Relaxed point defects in BaCaGa4O8 (Imm2)

Each is one defect in a periodic cell, named by the atoms that it adds and removes. Nearby atoms may have rearranged, and its site needn't be the most stable one. Unless it was free, the lattice is the bulk crystal's, which may come from another functional.

One O vacancy (Ba4Ca4Ga16O31, charge +2), relaxed in r2SCAN:
55
Lattice="8.2367 0 -5.1586 -8.2367 0 -5.1586 0 9.1856 -5.1586" pbc="T T T"
Ga -2.4 7.706 -13.109
Ga 2.407 7.704 -13.111
O -1.686 6.153 -12.423
O 1.694 6.151 -12.424
Ga -1.698 5.919 -10.595
Ga 1.701 5.918 -10.596
Ca -3.998 9.031 -10.64
Ca 4.006 9.031 -10.635
O -2.887 4.551 -10.164
O 2.894 4.55 -10.172
O 0.002 5.413 -10.051
O -2.239 7.514 -9.815
O 2.245 7.513 -9.816
O -5.78 7.716 -9.803
O 5.789 7.718 -9.801
Ga 2.32 7.648 -7.973
Ga -2.313 7.65 -7.972
Ca 0.001 4.622 -7.922
Ga -2.561 1.627 -7.802
Ga 2.565 1.625 -7.8
Ba -4.092 4.817 -7.812
Ba 4.105 4.815 -7.806
O -4.059 7.672 -7.378
O 4.065 7.667 -7.38
O -1.799 0.081 -7.185
O 1.798 0.079 -7.192
O -1.697 3.13 -7.204
O 1.701 3.129 -7.205
O -1.648 6.12 -7.189
O 1.653 6.117 -7.191
O -6.703 2.989 -7.076
O 6.698 2.996 -7.079
O -4.302 1.887 -7.026
O 4.306 1.884 -7.024
Ga -5.578 2.863 -5.632
Ga 5.579 2.866 -5.63
Ga -1.699 3.086 -5.348
Ga 1.704 3.085 -5.349
Ga -1.69 6.177 -5.328
Ga 1.7 6.174 -5.33
Ba -8.233 0.1 -5.212
Ba 0.002 0.01 -5.143
O 0.003 2.869 -4.662
O -2.418 4.621 -4.687
O 2.424 4.618 -4.685
O 0.005 6.299 -4.658
O -2.528 1.574 -4.64
O 2.528 1.57 -4.64
O -5.68 1.473 -4.481
O 5.684 1.474 -4.483
Ca 0.002 4.598 -2.875
Ga -2.282 1.575 -2.832
Ga 2.287 1.573 -2.831
O -1.506 0.015 -2.287
O 1.513 0.012 -2.286

One O vacancy (Ba4Ca4Ga16O31, charge +1, atomic moments summing to 0.6 μB), relaxed in r2SCAN:
55
Lattice="8.2367 0 -5.1586 -8.2367 0 -5.1586 0 9.1856 -5.1586" pbc="T T T"
Ba -0.008 9.169 -15.396
Ga -2.419 7.657 -13.091
O 1.497 9.159 -12.563
O -1.697 6.104 -12.383
O 1.706 6.057 -12.4
Ca -4.113 9.163 -10.671
Ca 4.159 9.173 -10.641
Ga -1.682 3.053 -10.482
Ga 1.729 3.052 -10.51
Ga 1.747 6.128 -10.544
Ga -1.713 6.169 -10.541
Ba -0.014 9.157 -10.217
O 2.544 4.588 -9.919
O 0.017 6.283 -9.903
O 0.034 2.98 -9.781
O -2.396 4.618 -9.817
O -5.799 7.6 -9.831
O -2.451 7.683 -9.79
O 2.476 7.657 -9.813
O 5.821 7.67 -9.778
Ca -0.196 4.735 -8.182
Ga -5.878 7.617 -7.985
Ga 2.382 7.617 -7.969
Ga -2.411 1.54 -7.926
Ga 2.39 1.487 -7.9
Ga -2.454 7.689 -7.943
Ba -4.118 4.565 -7.694
Ba 4.183 4.652 -7.7
O -1.623 0.001 -7.303
O 1.63 6.054 -7.288
O 4.094 7.551 -7.273
O -4.175 7.705 -7.306
O 1.561 9.146 -7.345
O -4.129 1.619 -7.245
O 4.06 1.774 -7.204
O -6.581 3.051 -7.204
O -1.674 3.082 -7.217
O 6.571 3.095 -7.172
O -1.754 6.151 -7.199
Ga 1.789 2.942 -5.414
Ga -1.706 3.043 -5.374
Ga -1.709 6.131 -5.35
Ga 1.715 6.076 -5.437
O 2.649 4.511 -5.039
O 0.062 2.989 -4.802
O -2.496 4.581 -4.756
O 0.025 6.139 -4.714
O 2.456 1.446 -4.6
O -5.787 1.522 -4.579
O -2.439 1.538 -4.591
O 5.8 1.527 -4.614
Ca -0.025 4.576 -2.938
Ga 2.39 1.504 -2.746
Ga -2.437 1.584 -2.747
O -1.673 0.036 -2.132

One O vacancy (Ba8Ca8Ga32O63), relaxed in r2SCAN:
111
Lattice="-8.2367 -9.1856 0 8.2367 -9.1856 0 -8.2367 0 10.3172" pbc="T T T"
Ba -0.001 -0.166 0.007
Ba 0 -9.18 0.06
O -2.621 -4.618 0.323
O 2.625 -4.615 0.322
O 0 -3.071 0.436
O -2.191 -13.852 0.511
O 2.198 -13.853 0.505
O 0.002 -11.948 0.482
O -5.812 -10.729 0.525
O -2.529 -10.733 0.517
O 2.532 -10.733 0.517
O 5.811 -10.731 0.526
O -2.461 -7.676 0.496
O 2.463 -7.676 0.495
O -6.048 -7.643 0.486
O 6.046 -7.642 0.489
O 0.002 -6.188 0.459
Ca -0.001 -13.629 2.215
Ca 0.001 -4.614 2.246
Ga -2.316 -16.825 2.332
Ga -5.92 -7.638 2.329
Ga -2.44 -7.644 2.345
Ga 2.444 -7.643 2.344
Ga -5.843 -10.733 2.378
Ga -2.426 -10.715 2.363
Ga 2.423 -10.712 2.362
Ga -2.397 -1.551 2.379
Ba -4.051 -13.795 2.614
Ba -4.184 -4.61 2.614
O -1.604 -9.172 2.939
O 1.603 -9.168 2.938
O -9.802 -9.204 2.961
O -6.674 -9.2 2.96
O -4.18 -7.582 2.967
O 4.181 -7.582 2.969
O -1.599 -15.299 3.1
O -6.555 -12.282 3.091
O -1.673 -12.228 3.115
O 1.67 -12.226 3.113
O -4.132 -10.798 3.058
O 4.128 -10.799 3.059
O -6.635 -6.112 3.097
O -1.718 -6.11 3.079
O 1.722 -6.109 3.079
O -1.682 -3.099 3.092
Ca -4.136 -9.173 4.787
Ca 4.136 -9.174 4.787
Ga -6.502 -15.323 4.932
Ga -1.697 -15.318 4.948
Ga -6.508 -12.242 4.941
Ga -6.538 -6.133 4.945
Ga -1.729 -6.137 4.931
Ga -1.723 -3.057 4.941
Ga -1.722 -12.235 4.964
Ga -6.514 -3.051 4.961
Ba -8.237 -9.198 5.236
Ba 0 -9.178 5.203
O -5.691 -13.782 5.527
O -2.545 -13.784 5.519
O -5.69 -4.6 5.516
O -2.541 -4.597 5.528
O -8.234 -12.175 5.603
O 0.001 -12.174 5.627
O 0.002 -6.191 5.568
O -5.79 -16.855 5.679
O -10.677 -10.71 5.685
O -5.796 -10.707 5.686
O -2.448 -10.694 5.675
O -10.672 -7.669 5.67
O -5.802 -7.67 5.67
O -2.445 -7.668 5.68
O -8.236 -6.202 5.659
O -5.791 -1.509 5.674
Ca -8.238 -13.78 7.347
Ca -8.239 -4.594 7.392
Ga -5.849 -16.819 7.539
Ga -10.644 -10.735 7.537
Ga -5.837 -10.732 7.537
Ga -2.416 -10.729 7.522
Ga -10.634 -7.659 7.521
Ga -5.846 -7.656 7.521
Ga -2.392 -7.631 7.541
Ga -5.832 -1.543 7.521
Ba -4.14 -13.814 7.803
Ba -4.099 -4.628 7.799
O -9.808 -9.196 8.105
O -6.673 -9.193 8.105
O -1.592 -9.19 8.108
O 1.582 -9.19 8.105
O -6.566 -15.275 8.243
O -12.36 -10.786 8.21
O -4.122 -10.786 8.213
O -12.354 -7.591 8.186
O -4.124 -7.59 8.185
O -1.673 -6.089 8.245
O -9.932 -12.278 8.273
O -6.548 -12.276 8.273
O -1.684 -12.262 8.255
O -9.913 -6.119 8.251
O -6.562 -6.115 8.251
O -6.56 -3.077 8.254
Ca -12.421 -9.167 9.958
Ca -4.052 -9.166 9.957
Ga -9.527 -15.329 10.091
Ga -6.947 -15.328 10.09
Ga -9.932 -12.227 10.122
Ga -6.537 -12.227 10.122
Ga -9.958 -6.14 10.098
Ga -6.51 -6.138 10.098
Ga -9.974 -3.095 10.103
Ga -6.499 -3.093 10.102

One O vacancy (Ba4Ca4Ga16O31, charge +2), relaxed in HSE06:
55
Lattice="8.2367 0 -5.1586 -8.2367 0 -5.1586 0 9.1856 -5.1586" pbc="T T T"
Ga -2.407 7.705 -13.108
Ga 2.414 7.705 -13.108
O -1.692 6.161 -12.412
O 1.699 6.161 -12.413
Ga -1.687 5.922 -10.594
Ga 1.694 5.922 -10.595
Ca -4.002 9.03 -10.638
Ca 4.009 9.031 -10.637
O -2.872 4.55 -10.177
O 2.879 4.549 -10.18
O 0.004 5.421 -10.031
O -2.227 7.506 -9.804
O 2.233 7.506 -9.804
O -5.782 7.706 -9.792
O 5.79 7.707 -9.792
Ga -2.315 7.642 -7.97
Ga 2.321 7.639 -7.969
Ca 0.003 4.634 -7.902
Ga -2.557 1.634 -7.805
Ga 2.56 1.632 -7.805
Ba -4.101 4.815 -7.817
Ba 4.11 4.812 -7.82
O -4.057 7.671 -7.382
O 4.064 7.668 -7.384
O -1.814 0.082 -7.196
O 1.813 0.081 -7.2
O -1.699 3.127 -7.194
O 1.703 3.125 -7.194
O -1.656 6.124 -7.175
O 1.662 6.122 -7.174
O -6.696 2.98 -7.082
O 6.692 2.987 -7.087
O -4.301 1.881 -7.032
O 4.303 1.877 -7.03
Ga -5.587 2.87 -5.636
Ga 5.59 2.871 -5.636
Ga -1.701 3.084 -5.343
Ga 1.706 3.084 -5.343
Ga -1.691 6.173 -5.321
Ga 1.7 6.171 -5.32
Ba 0.002 0.035 -5.164
O 0.002 2.883 -4.685
O -2.411 4.619 -4.686
O 2.417 4.617 -4.683
O 0.004 6.298 -4.669
O -2.518 1.575 -4.629
O 2.519 1.572 -4.629
O -5.688 1.498 -4.482
O 5.693 1.499 -4.481
Ca 0.003 4.593 -2.879
Ga -2.285 1.568 -2.829
Ga 2.288 1.567 -2.828
O -1.518 0.008 -2.294
O 1.525 0.005 -2.293
Ba 0.005 0.068 -0.087

One O vacancy (Ba4Ca4Ga16O31, charge +1, atomic moments summing to 0.6 μB), relaxed in HSE06:
55
Lattice="8.2367 0 -5.1586 -8.2367 0 -5.1586 0 9.1856 -5.1586" pbc="T T T"
Ga -2.408 7.634 -13.072
Ga 2.407 7.635 -13.072
O -1.589 9.153 -12.465
O 1.586 9.154 -12.468
O 1.717 6.075 -12.35
O -1.72 6.073 -12.349
Ca -4.129 9.174 -10.686
Ca 4.13 9.174 -10.686
Ga -1.595 3.028 -10.567
Ga 1.595 3.029 -10.567
Ga -1.688 6.175 -10.518
Ga 1.689 6.175 -10.519
O -2.185 1.508 -9.773
O 2.185 1.508 -9.774
O -2.154 4.549 -9.764
O 2.158 4.55 -9.767
O 0 6.417 -9.848
O -5.813 7.649 -9.758
O -2.53 7.625 -9.781
O 2.528 7.627 -9.781
O 5.813 7.649 -9.757
Ca -0.002 4.776 -8.063
Ga -2.322 1.525 -7.917
Ga 2.321 1.526 -7.917
Ga -2.428 7.659 -7.946
Ga 2.427 7.659 -7.947
Ba -4.039 4.582 -7.716
Ba 4.039 4.582 -7.716
O -4.072 1.617 -7.337
O 4.071 1.617 -7.337
O -6.537 3.078 -7.222
O -1.6 3.064 -7.217
O 1.599 3.064 -7.217
O 6.535 3.078 -7.222
O -1.672 6.163 -7.185
O 1.67 6.164 -7.186
O -4.121 7.58 -7.249
O 4.12 7.581 -7.25
Ga -1.701 3.066 -5.374
Ga 1.701 3.066 -5.375
Ga -1.747 6.111 -5.346
Ga 1.746 6.112 -5.347
Ba 0.001 8.989 -5.199
Ba 0.001 0.03 -5.065
O -2.627 4.578 -4.86
O 2.628 4.578 -4.861
O -2.461 1.547 -4.652
O 2.46 1.547 -4.653
O 0 3.03 -4.667
O 0 6.125 -4.718
Ca -0.001 4.611 -2.928
Ga -2.44 1.547 -2.814
Ga 2.439 1.547 -2.814
O -1.618 0.021 -2.23
O 1.615 0.021 -2.233

One O vacancy (Ba4Ca4Ga16O31), loosely relaxed in HSE06:
55
Lattice="8.2367 0 -5.1586 -8.2367 0 -5.1586 0 9.1856 -5.1586" pbc="T T T"
Ga -2.406 7.64 -13.06
Ga 2.404 7.641 -13.061
O -1.579 9.166 -12.483
O 1.575 9.167 -12.487
O -1.715 6.086 -12.343
O 1.71 6.088 -12.345
Ga -1.323 3.044 -10.536
Ga 1.326 3.042 -10.537
Ga -1.7 6.138 -10.501
Ga 1.702 6.138 -10.503
O -2.177 1.534 -9.81
O 2.181 1.534 -9.811
O -2.181 4.524 -9.778
O 2.187 4.523 -9.787
O 0.001 6.417 -9.849
O -5.811 7.647 -9.751
O -2.527 7.623 -9.784
O 2.526 7.624 -9.785
O 5.812 7.647 -9.75
Ca -0.004 4.755 -8.084
Ga -2.315 1.534 -7.973
Ga 2.315 1.535 -7.973
Ga 2.431 7.661 -7.95
Ga -2.434 7.662 -7.949
Ba -4.063 4.537 -7.706
Ba 4.061 4.538 -7.707
O -4.059 1.593 -7.363
O 4.057 1.593 -7.36
O -6.512 3.1 -7.217
O -1.602 3.057 -7.212
O 1.6 3.058 -7.213
O 6.51 3.101 -7.215
O -1.667 6.169 -7.183
O 1.664 6.169 -7.185
O -4.122 7.593 -7.241
O 4.119 7.592 -7.241
Ca -4.143 0.029 -5.523
Ca 4.144 0.03 -5.521
Ga -1.704 3.053 -5.373
Ga 1.703 3.053 -5.375
Ga -1.742 6.113 -5.344
Ga 1.742 6.114 -5.346
Ba 0.004 9.028 -5.191
Ba 0.002 0.01 -5.079
O -2.616 4.576 -4.862
O 2.617 4.576 -4.863
O 0 3.021 -4.67
O 0 6.121 -4.709
O -2.452 1.539 -4.633
O 2.452 1.54 -4.634
Ca -0.001 4.585 -2.908
Ga -2.427 1.569 -2.782
Ga 2.425 1.568 -2.783
O -1.617 0.018 -2.227
O 1.612 0.018 -2.232
